Relaxed point defects in Sm2Pt2O7 (Fd-3m)

Each is one defect in a periodic cell, named by the atoms that it adds and removes. Nearby atoms may have rearranged, and its site needn't be the most stable one. Unless it was free, the lattice is the bulk crystal's, which may come from another functional.

Pt in place of one O atom (O55Pt17Sm16, charge +2), loosely relaxed in r2SCAN:
88
Lattice="0 10.3303 0 -10.3303 0 0 0 0 10.3303" pbc="T T T"
Sm -7.748 2.573 0.007
O -1.272 3.912 0.854
O -6.332 9.084 0.869
O -0.891 6.471 1.216
O -9.157 8.558 1.209
O -3.776 9.438 1.201
O -9.064 1.282 1.298
O -1.662 1.311 1.268
O -3.83 3.528 1.251
O -9.01 4.283 1.268
O -6.842 6.48 1.287
O -3.886 6.501 1.288
O -6.432 3.857 1.662
O -1.265 9.053 1.707
Pt -6.111 0.382 2.198
Sm -0.022 2.675 2.524
Sm -2.566 5.196 2.549
Pt -2.559 0.02 2.559
Pt -5.069 2.669 2.573
Pt -7.728 5.164 2.564
Sm -5.152 7.733 2.595
Pt -0.067 7.661 2.588
Sm -8.603 10.081 2.83
O -3.776 1.379 3.471
O -9.045 6.409 3.451
O -6.678 9.193 3.717
O -6.332 1.711 3.826
O -8.63 3.87 3.845
O -3.495 9.064 3.845
O -1.266 0.872 3.858
O -1.289 3.904 3.858
O -4.198 3.995 3.851
O -6.451 6.083 3.869
O -1.331 6.801 3.871
O -9.695 8.709 4.201
O -3.897 6.514 4.261
O -9.158 1.371 4.352
Pt -7.743 2.586 5.141
Sm -2.564 2.623 5.162
Sm -10.318 5.175 5.16
Pt -5.144 5.192 5.155
Sm -7.7 7.698 5.21
Pt -2.589 7.76 5.15
Sm -5.152 10.316 5.176
Pt -0.066 10.322 5.25
O -6.419 3.861 6.016
O -1.33 9.038 6.109
O -6.842 1.292 6.43
O -3.885 1.292 6.409
O -0.89 1.363 6.438
O -8.981 3.486 6.441
O -3.857 4.293 6.442
O -1.678 6.477 6.433
O -3.897 8.649 6.395
O -6.052 6.436 6.472
O -9.001 6.453 6.456
O -9.043 9.459 6.501
O -1.247 3.907 6.846
O -6.45 9.04 6.826
Pt -7.725 0.015 7.747
Sm -2.565 0.028 7.713
Pt -10.293 2.61 7.731
Sm -5.15 2.603 7.722
Pt -2.56 5.183 7.725
Sm -10.316 7.751 7.734
Pt -5.143 7.753 7.716
Sm -7.708 5.16 7.75
O -9.008 1.311 8.625
O -3.857 6.467 8.616
O -4.198 9.057 8.914
O -1.272 1.725 8.997
O -9.384 3.863 9.047
O -6.443 3.86 9.05
O -3.457 3.897 9.013
O -1.248 6.063 9.002
O -6.419 6.894 9.049
O -8.629 9.066 9.04
O -1.287 9.052 9.006
O -6.431 0.917 9.053
O -3.829 1.327 9.381
O -8.981 6.469 9.424
Pt -5.068 0.005 10.241
Sm -0.02 0.057 10.234
Pt -2.558 2.612 10.297
Pt -10.293 5.18 10.3
Sm -5.151 5.187 10.308
Sm -2.564 7.747 10.288
Pt -7.743 7.77 10.324

Pt in place of one O atom (O55Pt17Sm16, charge -2), loosely relaxed in r2SCAN:
88
Lattice="0 10.3303 0 -10.3303 0 0 0 0 10.3303" pbc="T T T"
Pt -2.579 2.539 0.042
Sm -5.183 5.124 0.038
Pt -0.007 5.127 0.011
Sm -10.321 10.263 0.037
O -6.607 9.094 0.829
O -1.312 3.856 0.918
O -4.013 9.219 1.015
O -8.944 1.272 1.308
O -1.416 1.291 1.288
O -9.091 4.268 1.341
O -3.878 6.43 1.272
O -0.875 6.358 1.308
O -6.854 6.476 1.293
O -9.052 8.604 1.268
O -3.873 3.523 1.365
O -1.367 8.75 1.442
O -6.571 3.848 1.599
Pt -4.629 0.549 2.033
Pt -0.007 7.697 2.531
Sm -5.115 7.805 2.549
Sm -10.321 2.544 2.646
Pt -7.757 5.179 2.583
Sm -2.576 5.188 2.597
Sm -7.752 10.286 2.629
Pt -5.262 2.775 2.704
Pt -1.949 10.232 2.678
O -9.009 6.489 3.518
O -4.012 1.569 3.692
O -6.607 1.754 3.816
O -6.422 6.078 3.832
O -9.465 9.075 3.838
O -3.201 9.073 3.837
O -8.652 3.912 3.908
O -1.267 3.899 3.875
O -1.258 6.823 3.888
O -6.447 8.998 3.914
O -4.142 4.134 3.994
O -1.366 1.139 4.16
O -9.051 1.315 4.307
O -3.927 6.594 4.282
Sm -5.113 0.031 5.103
Pt -0.006 0.053 5.215
Pt -7.767 2.612 5.188
Sm -2.645 2.728 5.232
Sm -0.001 5.17 5.17
Pt -5.167 5.262 5.212
Sm -7.769 7.748 5.164
Pt -2.548 7.748 5.164
O -6.434 3.882 6.063
O -1.258 9.025 6.087
O -3.926 8.63 6.318
O -6.854 1.288 6.432
O -6.226 6.465 6.447
O -9.01 9.392 6.423
O -3.878 1.309 6.48
O -9.038 3.492 6.518
O -9.059 6.447 6.463
O -1.703 6.415 6.499
O -0.876 1.275 6.553
O -3.959 4.323 6.565
O -6.423 9.08 6.834
O -1.27 3.878 6.891
Pt -5.168 7.701 7.649
Pt -7.76 0.001 7.729
Sm -7.74 5.176 7.735
Sm 0 7.739 7.74
Sm -2.576 10.315 7.721
Sm -5.183 2.542 7.786
Pt -0.006 2.571 7.784
Pt -2.589 5.128 7.785
O -9.093 1.24 8.645
O -3.96 6.347 8.59
O -4.145 8.92 8.779
O -6.472 3.874 9.037
O -1.271 6.021 9.036
O -6.435 6.85 9.031
O -8.649 9.005 9
O -1.268 9.036 9.01
O -6.57 0.98 9.062
O -1.313 1.663 9.054
O -9.432 3.844 9.068
O -3.496 3.819 9.092
O -3.873 1.216 9.388
O -9.039 6.394 9.418
Pt -5.262 10.21 10.142
Sm -2.647 7.68 10.184
Sm -7.843 2.628 10.283
Pt -7.768 7.721 10.302

Pt in place of one O atom (O55Pt17Sm16, charge +1, atomic moments summing to 1 μB), loosely relaxed in r2SCAN:
88
Lattice="0 10.3303 0 -10.3303 0 0 0 0 10.3303" pbc="T T T"
Sm -7.736 2.545 0.033
O -6.416 9.079 0.821
O -1.282 3.896 0.878
O -0.889 6.463 1.24
O -9.122 8.586 1.243
O -3.781 9.42 1.174
O -9.082 1.264 1.314
O -1.663 1.306 1.273
O -3.82 3.556 1.275
O -9.012 4.269 1.279
O -6.851 6.479 1.287
O -3.889 6.498 1.29
O -6.418 3.902 1.695
O -1.289 9.04 1.7
Pt -6.022 0.732 1.845
Sm -0.023 2.641 2.546
Pt -2.572 0.025 2.555
Pt -5.058 2.758 2.633
Pt -7.737 5.172 2.575
Sm -2.571 5.223 2.582
Pt -0.053 7.684 2.585
Sm -5.187 7.808 2.552
Sm -8.336 10.098 2.811
O -3.781 1.405 3.489
O -9.052 6.422 3.461
O -6.415 1.759 3.83
O -6.598 9.076 3.834
O -3.496 9.075 3.836
O -1.289 0.879 3.87
O -8.635 3.881 3.862
O -1.286 3.898 3.863
O -4.136 4.036 3.948
O -6.443 6.076 3.865
O -1.315 6.822 3.881
O -9.624 8.799 4.111
O -9.121 1.336 4.323
O -3.926 6.545 4.267
Sm -5.187 0.028 5.103
Pt -2.602 7.767 5.144
Pt -7.749 2.596 5.154
Sm -2.559 2.623 5.186
Sm -10.323 5.168 5.166
Pt -5.148 5.207 5.18
Sm -7.693 7.685 5.225
Pt -0.051 10.325 5.226
O -6.428 3.865 6.035
O -1.314 9.03 6.087
O -6.851 1.292 6.43
O -3.889 1.29 6.412
O -0.889 1.34 6.446
O -1.701 6.473 6.436
O -3.926 8.644 6.366
O -9.007 3.483 6.463
O -3.88 4.301 6.482
O -9.031 6.429 6.479
O -6.098 6.429 6.481
O -9.052 9.448 6.486
O -6.443 9.045 6.833
O -1.254 3.897 6.861
Pt -7.737 0.004 7.736
Sm -2.57 -0.001 7.686
Pt -10.304 2.594 7.747
Sm -5.155 2.594 7.724
Pt -2.567 5.17 7.739
Sm -10.322 7.742 7.74
Pt -5.148 7.73 7.704
Sm -7.744 5.138 7.773
O -9.012 1.3 8.639
O -3.881 6.428 8.609
O -4.137 8.963 8.875
O -6.417 0.883 9.006
O -1.282 1.703 9.014
O -3.458 3.882 9.028
O -1.254 6.049 9.013
O -6.428 6.875 9.046
O -8.634 9.048 9.029
O -1.286 9.046 9.01
O -9.411 3.845 9.065
O -6.451 3.843 9.067
O -3.821 1.306 9.354
O -9.008 6.447 9.426
Pt -5.058 10.28 10.155
Sm -0.023 0.032 10.267
Pt -2.559 2.598 10.313
Pt -10.304 5.162 10.317
Sm -5.155 5.185 10.317
Sm -2.558 7.724 10.287
Pt -7.751 7.755 10.315

Pt in place of one O atom (O55Pt17Sm16, charge -1, atomic moments summing to 0.9 μB), loosely relaxed in r2SCAN:
88
Lattice="0 10.3303 0 -10.3303 0 0 0 0 10.3303" pbc="T T T"
Pt -2.575 2.541 0.041
Sm -5.186 5.129 0.032
Pt -0.004 5.133 0.008
Sm -10.314 10.276 0.007
O -6.604 9.112 0.849
O -1.308 3.856 0.912
O -4.013 9.208 0.997
O -8.951 1.275 1.306
O -1.412 1.278 1.303
O -9.086 4.272 1.333
O -3.88 6.433 1.273
O -0.881 6.359 1.306
O -6.855 6.481 1.293
O -9.066 8.608 1.267
O -3.873 3.516 1.355
O -1.378 8.754 1.451
O -6.562 3.847 1.601
Pt -4.41 0.522 2.06
Pt -0.014 7.692 2.531
Sm -10.315 2.573 2.634
Pt -7.758 5.181 2.577
Sm -2.582 5.187 2.594
Sm -5.131 7.78 2.556
Sm -7.789 10.275 2.638
Pt -5.26 2.737 2.671
Pt -1.943 10.205 2.706
O -9.012 6.491 3.505
O -4.014 1.585 3.703
O -6.603 1.734 3.799
O -6.431 6.077 3.835
O -9.485 9.078 3.834
O -8.648 3.912 3.901
O -1.279 3.899 3.878
O -1.262 6.818 3.89
O -6.442 9.012 3.901
O -3.206 9.054 3.858
O -4.197 4.11 3.959
O -1.378 1.13 4.157
O -9.066 1.315 4.304
O -3.919 6.573 4.286
Sm -5.129 0.026 5.132
Pt -0.013 0.051 5.22
Pt -7.767 2.604 5.178
Sm -2.642 2.735 5.246
Sm -10.329 5.168 5.169
Pt -5.179 5.251 5.203
Sm -7.758 7.748 5.164
Pt -2.546 7.737 5.176
O -6.442 3.878 6.056
O -1.261 9.022 6.093
O -3.919 8.625 6.34
O -6.854 1.288 6.43
O -6.207 6.463 6.449
O -9.012 9.406 6.419
O -3.879 1.309 6.478
O -9.035 3.487 6.506
O -1.702 6.411 6.5
O -9.053 6.453 6.455
O -0.881 1.276 6.552
O -3.957 4.322 6.553
O -6.431 9.077 6.835
O -1.269 3.881 6.892
Pt -7.759 0.005 7.729
Sm -7.739 5.177 7.733
Sm -10.327 7.74 7.741
Pt -5.178 7.708 7.661
Sm -2.581 10.317 7.725
Sm -5.185 2.55 7.781
Pt -0.004 2.573 7.778
Pt -2.589 5.128 7.783
O -9.086 1.247 8.64
O -3.957 6.359 8.59
O -4.197 8.952 8.803
O -6.473 3.876 9.035
O -1.269 6.019 9.031
O -6.443 6.856 9.034
O -8.647 9.01 9
O -1.278 9.031 9.012
O -6.561 0.979 9.065
O -1.308 1.669 9.055
O -3.488 3.819 9.093
O -9.434 3.854 9.058
O -3.873 1.227 9.396
O -9.035 6.405 9.424
Sm -2.641 7.664 10.177
Pt -5.259 10.242 10.177
Sm -7.85 2.635 10.277
Pt -7.768 7.733 10.308

One O vacancy (O111Pt32Sm32, charge +2), loosely relaxed in r2SCAN:
175
Lattice="-10.3303 0 10.3303 0 10.3303 10.3303 -10.3303 10.3303 0" pbc="T T T"
O -1.615 1.292 1.292
O -3.859 3.474 1.296
O -6.853 6.471 1.296
O -9.038 8.712 1.292
Pt -5.16 2.583 2.583
Sm -0.051 2.634 2.635
Pt -7.747 5.171 2.583
Sm -5.149 7.732 2.581
Pt -10.328 7.761 2.58
Pt -12.899 10.333 2.581
Sm -7.697 10.28 2.633
O -3.859 1.296 3.477
O -9.034 6.471 3.477
O -1.259 3.843 3.843
O -6.488 9.073 3.842
O -4.262 3.877 3.877
O -6.453 6.071 3.877
O -9.427 9.057 3.856
O -11.604 11.236 3.857
O -9.039 11.622 4.199
O -3.874 6.457 4.269
Pt -7.747 2.583 5.171
Pt -5.165 5.165 5.165
Sm -7.749 7.732 5.181
Pt -2.583 7.747 5.166
Pt -12.908 7.752 5.16
Pt -10.328 10.332 5.152
Sm -12.929 12.911 5.181
O -6.453 3.876 6.068
O -11.613 9.047 6.056
O -9.035 9.434 6.441
O -11.224 11.626 6.441
O -6.853 11.617 6.442
O -9.043 13.804 6.442
O -6.853 1.296 6.472
O -9.034 3.474 6.471
O -3.874 4.266 6.457
O -12.02 6.456 6.457
O -9.04 6.456 6.456
O -6.062 6.457 6.456
O -1.685 6.457 6.457
O -14.204 8.638 6.456
O -3.874 8.643 6.457
O -14.204 11.62 6.456
O -6.453 9.036 6.844
O -11.624 14.207 6.844
Sm -7.749 5.181 7.732
Pt -2.583 5.166 7.748
Pt -5.165 7.748 7.748
Pt -7.747 10.329 7.742
Sm -15.479 12.911 7.732
Pt -10.331 12.913 7.742
Pt -10.328 2.581 7.761
Pt -12.908 5.16 7.753
Pt -15.5 7.752 7.752
Sm -10.33 7.752 7.753
Pt -18.08 10.333 7.761
Sm -12.908 10.331 7.752
Sm -5.17 12.913 7.753
Sm -7.748 15.49 7.753
O -14.204 6.456 8.64
O -3.873 6.457 8.645
O -9.039 11.621 8.637
O -9.038 1.292 8.715
O -11.612 6.058 9.048
O -6.453 6.846 9.036
O -14.605 9.047 9.048
O -11.622 9.039 9.038
O -8.639 9.034 9.034
O -4.261 9.036 9.036
O -6.452 11.224 9.034
O -11.626 12.024 9.034
O -13.817 14.207 9.036
O -9.439 14.208 9.035
O -6.456 14.205 9.039
O -11.624 16.402 9.036
O -6.487 3.843 9.071
O -9.426 3.856 9.057
O -1.258 9.073 9.072
O -16.804 11.236 9.056
O -9.035 6.441 9.437
O -14.219 11.626 9.437
O -3.859 11.617 9.437
O -9.044 16.802 9.437
Pt -12.899 2.581 10.333
Sm -7.696 2.634 10.279
Pt -10.328 5.152 10.332
Pt -7.747 7.742 10.329
Pt -18.08 7.761 10.333
Sm -12.908 7.752 10.331
Pt -15.509 10.332 10.332
Sm -10.329 10.332 10.332
Pt -5.159 10.329 10.329
Sm -0.05 10.28 10.28
Pt -12.918 12.914 10.329
Sm -7.75 12.911 10.332
Sm -15.478 15.512 10.333
Pt -10.331 15.501 10.329
Sm -5.17 15.49 10.331
Sm -12.928 18.063 10.333
O -11.604 3.856 11.234
O -6.452 9.034 11.221
O -16.804 9.057 11.234
O -11.626 14.208 11.221
O -9.039 4.196 11.622
O -11.224 6.441 11.626
O -6.853 6.441 11.617
O -14.204 6.456 11.621
O -9.039 8.634 11.621
O -14.219 9.434 11.626
O -3.859 9.434 11.617
O -16.462 11.622 11.621
O -12.024 11.621 11.622
O -9.039 11.62 11.621
O -6.054 11.622 11.621
O -14.219 13.805 11.617
O -9.039 14.604 11.622
O -14.203 16.787 11.623
O -11.224 16.802 11.617
O -11.627 9.034 12.021
O -16.804 14.186 12.009
O -6.452 14.208 12.021
O -11.603 19.387 12.009
Sm -12.929 5.181 12.911
Pt -10.331 7.742 12.913
Sm -5.17 7.753 12.912
Pt -12.919 10.329 12.914
Sm -7.75 10.332 12.911
Pt -15.509 12.911 12.911
Sm -10.328 12.91 12.911
Pt -18.08 15.482 12.911
Sm -12.907 15.49 12.912
O -9.043 6.441 13.807
O -14.219 11.617 13.807
O -11.624 6.847 14.207
O -13.817 9.036 14.207
O -9.439 9.034 14.209
O -6.456 9.039 14.204
O -11.626 11.224 14.209
O -16.804 12.012 14.186
O -6.452 12.024 14.209
O -18.982 14.187 14.187
O -14.605 14.195 14.195
O -11.622 14.205 14.204
O -8.639 14.208 14.208
O -16.796 16.388 14.195
O -11.613 17.189 14.196
O -13.804 19.378 14.195
O -9.039 11.622 14.607
O -14.205 16.787 14.603
Sm -7.748 7.753 15.49
Sm -15.479 10.333 15.512
Pt -10.331 10.33 15.501
Sm -5.17 10.331 15.49
Pt -18.08 12.911 15.482
Sm -12.908 12.913 15.49
Sm -20.658 15.512 15.512
Pt -15.5 15.491 15.49
Sm -10.33 15.49 15.49
O -11.624 9.036 16.399
O -16.795 14.195 16.386
O -9.043 9.434 16.802
O -14.204 11.622 16.787
O -11.224 11.617 16.802
O -14.204 14.601 16.787
O -19.368 16.786 16.787
O -16.388 16.787 16.786
O -11.613 14.195 17.187
O -16.796 19.378 17.187
Sm -12.928 10.333 18.062
Sm -20.658 18.062 18.062
O -11.603 12.012 19.387
O -13.804 14.195 19.378
O -16.795 17.189 19.378
O -18.982 19.387 19.387

Sm in place of one Pt atom (O112Pt31Sm33, charge -1), loosely relaxed in r2SCAN:
176
Lattice="-10.3303 0 10.3303 0 10.3303 10.3303 -10.3303 10.3303 0" pbc="T T T"
Pt -2.572 2.579 0.013
Sm -5.163 5.167 0.008
Pt -7.751 7.757 0.013
O -1.668 1.29 1.29
O -3.867 3.47 1.304
O -6.857 6.463 1.304
O -9.04 8.659 1.289
Pt -2.572 0.013 2.579
Pt -5.167 2.584 2.584
Pt -7.746 5.163 2.584
Sm -2.584 5.164 2.583
Sm -5.166 7.746 2.583
Pt -10.317 7.757 2.579
O -3.867 1.304 3.473
O -9.025 6.463 3.473
O -4.274 3.874 3.875
O -1.3 3.87 3.869
O -6.456 6.058 3.874
O -9.432 9.035 3.88
O -6.461 9.03 3.869
O -11.625 11.231 3.88
O -9.053 11.607 4.232
O -3.877 6.454 4.272
Pt -12.873 7.787 5.134
Sm -5.163 0.007 5.167
Pt -7.746 2.584 5.163
Sm -2.584 2.582 5.164
Sm -10.322 5.167 5.167
Pt -5.166 5.163 5.164
Sm -0.008 5.161 5.162
Sm -7.747 7.746 5.165
Pt -2.586 7.744 5.165
Pt -10.331 10.329 5.164
Sm -5.169 10.322 5.162
Pt -7.785 12.875 5.192
O -6.456 3.874 6.056
O -11.609 9.051 6.098
O -12.016 6.437 6.437
O -14.223 8.642 6.437
O -9.037 9.428 6.449
O -11.229 11.623 6.448
O -6.874 11.563 6.438
O -9.098 13.783 6.438
O -6.857 1.304 6.463
O -9.026 3.47 6.463
O -3.876 4.269 6.454
O -9.032 6.458 6.459
O -6.058 6.453 6.453
O -1.692 6.457 6.458
O -3.873 8.634 6.457
O -14.201 11.628 6.459
O -6.465 9.025 6.855
O -11.636 14.195 6.855
Sm -5.166 2.582 7.746
Sm -7.747 5.164 7.746
Pt -2.586 5.164 7.744
Sm -10.34 7.743 7.744
Pt -5.166 7.744 7.744
Sm 0 7.746 7.746
Sm -12.917 10.321 7.743
Pt -7.758 10.315 7.749
Sm -2.584 10.329 7.746
Pt -10.346 12.902 7.749
Pt -7.751 0.013 7.758
Pt -10.317 2.579 7.758
Pt -12.873 5.135 7.787
Pt -15.526 7.788 7.788
Sm -5.168 12.898 7.757
Sm -7.763 15.492 7.756
O -14.224 6.437 8.645
O -3.873 6.457 8.638
O -9.042 11.618 8.639
O -9.04 1.289 8.662
O -9.432 3.879 9.036
O -6.461 3.87 9.03
O -6.465 6.857 9.025
O -11.623 9.038 9.038
O -8.664 9.038 9.038
O -4.272 9.037 9.037
O -1.291 9.039 9.039
O -16.781 11.231 9.035
O -6.469 11.217 9.044
O -11.622 11.999 9.038
O -13.806 14.195 9.025
O -9.446 14.191 9.044
O -11.623 16.39 9.037
O -11.609 6.098 9.051
O -14.562 9.051 9.052
O -6.451 14.21 9.062
O -9.037 6.448 9.432
O -14.212 11.623 9.432
O -3.864 11.616 9.445
O -9.045 16.797 9.445
Pt -10.331 5.163 10.329
Sm -5.169 5.161 10.322
Sm -12.917 7.743 10.321
Pt -7.758 7.749 10.315
Sm -2.584 7.747 10.329
Sm -20.657 10.333 10.333
Pt -15.497 10.329 10.329
Sm -10.335 10.326 10.326
Pt -5.166 10.329 10.329
Sm -18.075 12.915 10.338
Pt -12.911 12.902 10.315
Sm -7.748 12.912 10.329
Pt -10.331 15.494 10.329
O -11.625 3.879 11.229
O -16.781 9.035 11.228
O -6.469 9.044 11.214
O -11.616 14.191 11.214
O -9.053 4.231 11.608
O -11.229 6.448 11.623
O -6.874 6.437 11.563
O -14.201 6.458 11.629
O -9.042 8.636 11.618
O -14.212 9.428 11.623
O -3.864 9.442 11.616
O -19.369 11.62 11.621
O -16.428 11.607 11.607
O -12.022 11.618 11.619
O -9.041 11.619 11.62
O -6.059 11.621 11.621
O -14.223 13.783 11.563
O -9.039 14.599 11.621
O -14.211 16.778 11.593
O -11.216 16.797 11.615
O -11.623 9.038 11.996
O -16.771 14.22 12.014
O -6.46 14.2 12.02
O -11.621 19.37 12.02
Pt -7.785 5.191 12.875
Pt -10.346 7.749 12.902
Sm -5.168 7.756 12.897
Sm -18.075 10.338 12.915
Pt -12.911 10.315 12.902
Sm -7.748 10.329 12.912
Sm -20.652 12.915 12.915
Pt -15.469 12.875 12.875
Sm -10.332 12.912 12.912
Sm -12.904 15.492 12.898
O -9.098 6.437 13.786
O -14.223 11.562 13.786
O -14.452 14.093 14.093
O -16.898 16.539 14.093
O -11.635 6.857 14.196
O -13.806 9.024 14.196
O -9.446 9.044 14.191
O -6.451 9.061 14.209
O -11.617 11.217 14.191
O -16.771 12.016 14.22
O -6.46 12.022 14.201
O -18.977 14.22 14.22
O -11.6 14.209 14.21
O -8.641 14.2 14.2
O -11.56 17.207 14.223
O -13.787 19.431 14.223
O -14.083 16.907 14.429
O -9.039 11.621 14.602
Sm -7.763 7.756 15.492
Pt -10.331 10.329 15.494
Sm -12.905 12.897 15.493
Sm -15.474 15.516 15.516
O -11.623 9.037 16.388
O -16.898 14.093 16.538
O -9.044 9.442 16.797
O -14.212 11.592 16.78
O -11.216 11.616 16.797
O -19.397 16.779 16.779
O -14.083 14.428 16.908
O -16.562 16.908 16.908
O -11.56 14.224 17.204
O -16.767 19.431 17.204
O -11.62 12.022 19.37
O -13.786 14.223 19.43
O -16.767 17.207 19.431
O -18.971 19.37 19.37
